Relaxed structures: bilayer ZrGeTe

The layers stand free in vacuum.

The bilayer (4 Ge, 4 Te and 4 Zr atoms), relaxed in r2SCAN+rVV10:
12
Lattice="3.7502 0 0 0 3.7502 0 0 0 32.4" pbc="T T F"
Te 1.875 0 7.819
Zr 0 1.875 9.157
Ge 0 0 11.311
Ge 1.875 1.875 11.311
Zr 1.875 0 13.471
Te 0 1.875 14.761
Te 1.875 0 17.639
Zr 0 1.875 18.929
Ge 0 0 21.089
Ge 1.875 1.875 21.089
Zr 1.875 0 23.243
Te 0 1.875 24.581

One layer alone (2 Ge, 2 Te and 2 Zr atoms), relaxed in r2SCAN+rVV10:
6
Lattice="3.7502 0 0 0 3.7502 0 0 0 32.4" pbc="T T F"
Te 1.875 0 17.604
Zr 0 1.875 18.939
Ge 0 0 21.095
Ge 1.875 1.875 21.095
Zr 1.875 0 23.251
Te 0 1.875 24.585
